Relaxed structures: NaBaTeF

In NaBaTeF, every Te atom was replaced by S or Se. Each began in the structure of NaBaTeF, and the atoms and the lattice relaxed within its symmetry.

NaBaTeF (P4/nmm), relaxed in r2SCAN (our DFT code):
{"group": "P4/nmm", "origin": 2, "cell": {"a": 4.66, "c": 10.172}, "sites": [["Ba", "2c", 0.25, 0.25, 0.6308], ["F", "2b", 0.25, 0.75, 0.5], ["Na", "2a", 0.25, 0.75, 0], ["Te", "2c", 0.25, 0.25, 0.1979]]}

NaBaTeF (P4/nmm), relaxed in PBEsol (VASP):
{"group": "P4/nmm", "origin": 2, "cell": {"a": 4.6, "c": 10.082}, "sites": [["Ba", "2c", 0.25, 0.25, 0.631], ["F", "2b", 0.25, 0.75, 0.5], ["Na", "2a", 0.25, 0.75, 0], ["Te", "2c", 0.25, 0.25, 0.2014]]}

NaBaTeF (P4/nmm), relaxed in N12 (VASP):
{"group": "P4/nmm", "origin": 2, "cell": {"a": 4.621, "c": 10.148}, "sites": [["Ba", "2c", 0.25, 0.25, 0.6301], ["F", "2b", 0.25, 0.75, 0.5], ["Na", "2a", 0.25, 0.75, 0], ["Te", "2c", 0.25, 0.25, 0.1993]]}

NaBaTeF (P4/nmm), relaxed in r2SCAN+D3(BJ)-ATM (our DFT code):
{"group": "P4/nmm", "origin": 2, "cell": {"a": 4.638, "c": 10.103}, "sites": [["Ba", "2c", 0.25, 0.25, 0.6316], ["F", "2b", 0.25, 0.75, 0.5], ["Na", "2a", 0.25, 0.75, 0], ["Te", "2c", 0.25, 0.25, 0.198]]}

NaBaTeF (P4/nmm), relaxed in optB88-vdW (CP2K):
{"group": "P4/nmm", "origin": 2, "cell": {"a": 4.668, "c": 10.185}, "sites": [["Ba", "2c", 0.25, 0.25, 0.6324], ["F", "2b", 0.25, 0.75, 0.5], ["Na", "2a", 0.25, 0.75, 0], ["Te", "2c", 0.25, 0.25, 0.1985]]}

NaBaSF (P4/nmm), relaxed in N12 (VASP):
{"group": "P4/nmm", "origin": 2, "cell": {"a": 4.279, "c": 9.625}, "sites": [["Ba", "2c", 0.25, 0.25, 0.6564], ["F", "2b", 0.25, 0.75, 0.5], ["Na", "2a", 0.25, 0.75, 0], ["S", "2c", 0.25, 0.25, 0.1786]]}

NaBaSF (P4/nmm), relaxed in r2SCAN+D3(BJ)-ATM (our DFT code):
{"group": "P4/nmm", "origin": 2, "cell": {"a": 4.298, "c": 9.628}, "sites": [["Ba", "2c", 0.25, 0.25, 0.6575], ["F", "2b", 0.25, 0.75, 0.5], ["Na", "2a", 0.25, 0.75, 0], ["S", "2c", 0.25, 0.25, 0.1782]]}

NaBaSF (P4/nmm), relaxed in optB88-vdW (CP2K):
{"group": "P4/nmm", "origin": 2, "cell": {"a": 4.324, "c": 9.68}, "sites": [["Ba", "2c", 0.25, 0.25, 0.6583], ["F", "2b", 0.25, 0.75, 0.5], ["Na", "2a", 0.25, 0.75, 0], ["S", "2c", 0.25, 0.25, 0.1784]]}

NaBaSeF (P4/nmm), relaxed in r2SCAN (our DFT code):
{"group": "P4/nmm", "origin": 2, "cell": {"a": 4.437, "c": 9.861}, "sites": [["Ba", "2c", 0.25, 0.25, 0.6477], ["F", "2b", 0.25, 0.75, 0.5], ["Na", "2a", 0.25, 0.75, 0], ["Se", "2c", 0.25, 0.25, 0.1856]]}

NaBaSeF (P4/nmm), relaxed in N12 (VASP):
{"group": "P4/nmm", "origin": 2, "cell": {"a": 4.408, "c": 9.83}, "sites": [["Ba", "2c", 0.25, 0.25, 0.6467], ["F", "2b", 0.25, 0.75, 0.5], ["Na", "2a", 0.25, 0.75, 0], ["Se", "2c", 0.25, 0.25, 0.187]]}

NaBaSeF (P4/nmm), relaxed in r2SCAN+D3(BJ)-ATM (our DFT code):
{"group": "P4/nmm", "origin": 2, "cell": {"a": 4.417, "c": 9.802}, "sites": [["Ba", "2c", 0.25, 0.25, 0.6485], ["F", "2b", 0.25, 0.75, 0.5], ["Na", "2a", 0.25, 0.75, 0], ["Se", "2c", 0.25, 0.25, 0.1857]]}

NaBaSeF (P4/nmm), relaxed in optB88-vdW (CP2K):
{"group": "P4/nmm", "origin": 2, "cell": {"a": 4.447, "c": 9.867}, "sites": [["Ba", "2c", 0.25, 0.25, 0.6491], ["F", "2b", 0.25, 0.75, 0.5], ["Na", "2a", 0.25, 0.75, 0], ["Se", "2c", 0.25, 0.25, 0.1861]]}

NaBaSeF (P4/nmm), held on the lattice of NaBaTeF, relaxed in r2SCAN (our DFT code):
{"group": "P4/nmm", "origin": 2, "cell": {"a": 4.66, "c": 10.173}, "sites": [["Ba", "2c", 0.25, 0.25, 0.6399], ["F", "2b", 0.25, 0.75, 0.5], ["Na", "2a", 0.25, 0.75, 0], ["Se", "2c", 0.25, 0.25, 0.1844]]}

NaBaSeF (P4/nmm), held on the lattice of NaBaTeF, relaxed in PBEsol (VASP):
{"group": "P4/nmm", "origin": 2, "cell": {"a": 4.6, "c": 10.083}, "sites": [["Ba", "2c", 0.25, 0.25, 0.6398], ["F", "2b", 0.25, 0.75, 0.5], ["Na", "2a", 0.25, 0.75, 0], ["Se", "2c", 0.25, 0.25, 0.1881]]}

NaBaSeF (P4/nmm), held on the lattice of NaBaTeF, relaxed in N12 (VASP):
{"group": "P4/nmm", "origin": 2, "cell": {"a": 4.621, "c": 10.147}, "sites": [["Ba", "2c", 0.25, 0.25, 0.639], ["F", "2b", 0.25, 0.75, 0.5], ["Na", "2a", 0.25, 0.75, 0], ["Se", "2c", 0.25, 0.25, 0.1856]]}

NaBaSeF (P4/nmm), held on the lattice of NaBaTeF, relaxed in r2SCAN+D3(BJ)-ATM (our DFT code):
{"group": "P4/nmm", "origin": 2, "cell": {"a": 4.638, "c": 10.103}, "sites": [["Ba", "2c", 0.25, 0.25, 0.6408], ["F", "2b", 0.25, 0.75, 0.5], ["Na", "2a", 0.25, 0.75, 0], ["Se", "2c", 0.25, 0.25, 0.1845]]}

NaBaSeF (P4/nmm), held on the lattice of NaBaTeF, relaxed in optB88-vdW (CP2K):
{"group": "P4/nmm", "origin": 2, "cell": {"a": 4.668, "c": 10.185}, "sites": [["Ba", "2c", 0.25, 0.25, 0.6414], ["F", "2b", 0.25, 0.75, 0.5], ["Na", "2a", 0.25, 0.75, 0], ["Se", "2c", 0.25, 0.25, 0.1852]]}
